Relaxed structures: P63/mmc Zn(0001) on P63mc BeO(10-10)

4 cells of Zn(0001) on 2 of BeO(10-10), with [11-20] along [1-21-3]; the film is strained by +2.3% and −4.1% in the plane and +2.2% along its normal. The learned potential PET-MAD placed the film on the substrate, for up to three pairs of terminations. DFT then relaxed up to 6 Å on each side of the interface, with the rest of the substrate held and the rest of the film rigid, and the same atoms of each slab alone.

The interface (Be28O28Zn20), relaxed in r2SCAN+rVV10:
76
Lattice="2.6887 4.3662 0 -2.6887 4.3662 0 0 0 40.32" pbc="T T F"
O -0.001 2.743 6.82
O -0.001 7.109 6.82
Be -0.002 4.226 7.042
Be -0.002 8.592 7.042
Be -1.345 2.197 7.454
Be 1.344 2.197 7.454
O -1.346 4.905 7.519
O 1.342 4.905 7.519
O -1.345 2.722 9.112
O 1.343 2.722 9.112
Be -1.344 4.351 9.143
Be 1.344 4.351 9.143
O 0 0.537 9.87
Be -0.001 2.193 9.864
O 0 4.903 9.87
Be 0 6.559 9.864
Be 0 0 11.425
O 0 2.716 11.425
Be 0 4.366 11.425
O 0 7.082 11.425
Be -1.344 2.183 12.201
Be 1.344 2.183 12.201
O -1.344 4.899 12.201
O 1.344 4.899 12.201
O -1.344 2.716 13.753
O 1.344 2.716 13.753
Be -1.344 4.366 13.753
Be 1.344 4.366 13.753
O 0 0.533 14.53
Be 0 2.183 14.53
O 0 4.899 14.53
Be 0 6.549 14.53
Be 0 0 16.082
O 0 2.716 16.082
Be 0 4.366 16.082
O 0 7.082 16.082
Be -1.344 2.183 16.858
Be 1.344 2.183 16.858
O -1.344 4.899 16.858
O 1.344 4.899 16.858
O -1.345 2.72 18.416
O 1.344 2.72 18.416
Be -1.345 4.375 18.417
Be 1.344 4.375 18.417
O 0 0.54 19.173
Be 0 2.178 19.169
O 0 4.907 19.174
Be 0 6.544 19.169
Be 0 0.013 20.779
O 0 2.725 20.774
Be 0 4.379 20.779
O 0 7.091 20.774
O -1.345 4.931 21.442
O 1.344 4.931 21.442
Be -1.345 6.471 21.388
Be 1.344 6.472 21.388
Zn -1.345 4.774 23.702
Zn 1.343 4.775 23.702
Zn -0.001 2.607 24.09
Zn -0.001 6.973 24.09
Zn -0.001 1.059 26.254
Zn -0.001 5.425 26.256
Zn -1.345 3.26 26.362
Zn 1.343 3.26 26.362
Zn 0 2.547 28.663
Zn -1.344 4.73 28.663
Zn 1.345 4.73 28.663
Zn 0 6.913 28.663
Zn -0.007 1.061 30.994
Zn -1.351 3.244 30.994
Zn 1.338 3.244 30.994
Zn -0.007 5.427 30.994
Zn -0.017 2.56 33.41
Zn -1.361 4.743 33.41
Zn 1.327 4.743 33.41
Zn -0.017 6.926 33.41

The strained slab of P63/mmc Zn(0001) alone (Zn20), relaxed in r2SCAN+rVV10:
20
Lattice="2.6887 4.3662 0 -2.6887 4.3662 0 0 0 23.04" pbc="T T F"
Zn 0.005 2.02 6.82
Zn -1.339 4.203 6.816
Zn 1.35 4.203 6.82
Zn 0.006 6.386 6.818
Zn 0.009 0.537 9.18
Zn -1.335 2.721 9.18
Zn 1.354 2.721 9.177
Zn 0.009 4.904 9.181
Zn 0.015 2.005 11.519
Zn -1.329 4.188 11.519
Zn 1.36 4.188 11.519
Zn 0.015 6.371 11.519
Zn 0.008 0.519 13.851
Zn -1.336 2.702 13.851
Zn 1.353 2.702 13.851
Zn 0.008 4.886 13.851
Zn -0.002 2.018 16.267
Zn -1.346 4.201 16.267
Zn 1.342 4.201 16.267
Zn -0.002 6.384 16.267
